Relaxed structures: In0.125Ga0.875As0.875P0.125/Al0.4375Ga0.5625As0.0625P0.9375 on AlAs0.9375P0.0625(001)

Each layer is strained to the substrate's lattice, and an alloy is one quasirandom cell.

Bulk In0.125Ga0.875As0.875P0.125, strained in its (001) plane (14 As, 14 Ga, 2 In and 2 P atoms), relaxed in r2SCAN+rVV10:
32
Lattice="7.9946 0 0 0 7.9946 0 0 0 11.4024" pbc="T T T"
Ga 4.028 0.03 0.695
Ga 4.017 3.971 0.698
Ga 7.979 4.015 0.731
In 7.979 7.973 0.724
As 2.007 3.992 2.124
As 2.102 0.007 2.209
As 5.99 4.008 2.151
As 5.902 7.993 2.234
Ga 2.013 2.024 3.596
Ga 5.981 2.02 3.591
Ga 2.023 5.972 3.586
Ga 5.974 5.982 3.58
As 4.003 2.019 5.024
As 7.986 2.007 5
As 4.017 5.972 5.004
As 7.974 5.986 4.978
Ga 4.055 4.008 6.431
Ga 7.928 4.003 6.435
Ga 4.013 7.979 6.393
Ga 7.972 7.986 6.399
As 2.01 4.073 7.741
P 5.97 3.988 7.829
As 2.001 7.913 7.767
As 5.985 0.009 7.851
Ga 5.934 2.059 9.247
Ga 5.977 5.937 9.2
Ga 2.019 5.975 9.232
In 2.06 2.012 9.282
As 7.99 5.897 10.589
As 7.892 2.097 10.675
As 4.007 5.991 10.677
P 4.101 2.006 10.763

Bulk Al0.4375Ga0.5625As0.0625P0.9375, strained in its (001) plane (7 Al, 1 As, 9 Ga and 15 P atoms), relaxed in r2SCAN+rVV10:
32
Lattice="7.9946 0 0 0 7.9946 0 0 0 10.5498" pbc="T T T"
Al 4 0.006 0.65
Ga 4 3.992 0.645
Ga 7.992 4 0.657
Al 7.992 7.994 0.659
P 2.005 0.008 1.966
P 5.989 0.005 1.965
P 2.008 3.991 1.97
P 5.987 3.992 1.969
Al 2.003 2.001 3.297
Al 5.993 1.999 3.299
Al 2.04 5.994 3.26
Ga 5.95 5.993 3.263
P 0.001 1.999 4.611
P 3.998 2.001 4.611
P 3.996 5.995 4.615
As 7.993 5.994 4.615
Ga 4 0.002 5.937
Ga 3.999 3.997 5.936
Al 0 0.041 5.968
Ga 7.994 3.955 5.97
P 2.006 0.005 7.266
P 5.99 0.007 7.264
P 2.006 3.992 7.266
P 5.99 3.99 7.264
Al 2.007 2.001 8.583
Ga 5.986 2.001 8.583
Ga 2 5.992 8.572
Ga 5.995 5.992 8.572
P 3.999 2 9.891
P 7.992 2 9.89
P 0 5.995 9.891
P 3.998 5.994 9.891

A superlattice of the two layers (12 Al, 24 As, 33 Ga, 3 In and 24 P atoms), relaxed in r2SCAN:
96
Lattice="7.9946 0 0 0 7.9946 0 0 0 32.9293" pbc="T T T"
In 0.012 0.047 0.75
Ga 3.988 0.003 0.728
Ga 0 3.946 0.74
Ga 3.992 3.99 0.719
As 5.989 3.975 2.141
As 5.9 0.012 2.222
As 2.001 3.984 2.16
As 2.096 0.002 2.266
Ga 2.022 2.024 3.632
Ga 5.966 2.012 3.606
Ga 2.007 5.96 3.615
Ga 5.986 5.975 3.552
As 7.979 2.005 5.01
As 4.03 5.966 4.993
As 7.96 5.981 4.991
As 4.007 2.016 5.052
Ga 4.06 4.012 6.44
Ga 7.924 3.999 6.445
Ga 4.018 7.967 6.399
Ga 7.966 7.985 6.405
As 2.012 4.074 7.745
P 5.971 3.987 7.836
As 2.001 7.91 7.767
As 5.985 0.007 7.859
Ga 5.98 5.935 9.202
Ga 2.02 5.976 9.234
In 2.061 2.009 9.285
Ga 5.936 2.059 9.25
As 7.989 5.899 10.586
As 7.891 2.097 10.679
As 4.011 5.991 10.673
P 4.107 2.008 10.763
Ga 4.043 0.029 12.091
Ga 4.024 3.975 12.097
Ga 7.981 4.022 12.129
In 7.972 7.969 12.126
As 2.013 3.996 13.51
As 2.109 0.007 13.581
As 5.993 4.021 13.554
As 5.902 7.985 13.65
Ga 2.015 2.02 14.963
Ga 5.986 2.03 14.981
Ga 2.035 5.981 14.959
Ga 5.969 5.976 15.016
As 0.007 2 16.372
As 3.996 2.02 16.391
As 0.017 6.001 16.367
As 3.986 5.982 16.428
Al 0.005 0 17.793
Al 3.994 0.017 17.793
Ga 0.006 4.003 17.787
Ga 3.993 3.986 17.82
P 2.004 0.014 19.11
P 5.992 0.011 19.098
P 1.998 3.988 19.126
P 5.997 3.992 19.111
Al 1.997 2.001 20.445
Al 5.997 2.001 20.437
Al 2.039 5.997 20.401
Ga 5.954 5.996 20.403
P 3.999 2.002 21.747
P 7.992 1.999 21.753
As 0 6 21.753
P 3.997 5.997 21.751
Ga 3.999 0.004 23.072
Al 7.993 0.043 23.105
Ga 3.999 3.997 23.074
Ga 7.992 3.958 23.104
P 2.003 0.007 24.397
P 5.991 0.008 24.395
P 2.004 3.992 24.402
P 5.991 3.991 24.4
Al 2.002 1.999 25.714
Ga 5.989 1.999 25.713
Ga 1.996 5.996 25.703
Ga 5.996 5.997 25.702
P 3.997 1.992 27.011
P 7.991 1.997 27.027
P 3.997 6.004 27.01
P 7.992 5.999 27.026
Al 3.999 0.006 28.331
Ga 4 3.994 28.291
Ga 7.99 4.001 28.339
Al 7.99 7.993 28.35
P 2.029 3.994 29.621
P 5.964 3.994 29.627
P 2.008 0.008 29.652
P 5.984 0.006 29.657
Al 2.06 5.982 30.926
Ga 5.932 5.98 30.941
Al 2.019 2.019 30.956
Al 5.972 2.015 30.967
P 0.003 2.095 32.213
As 0.005 5.903 32.235
P 3.989 1.997 32.314
P 3.99 5.994 32.324
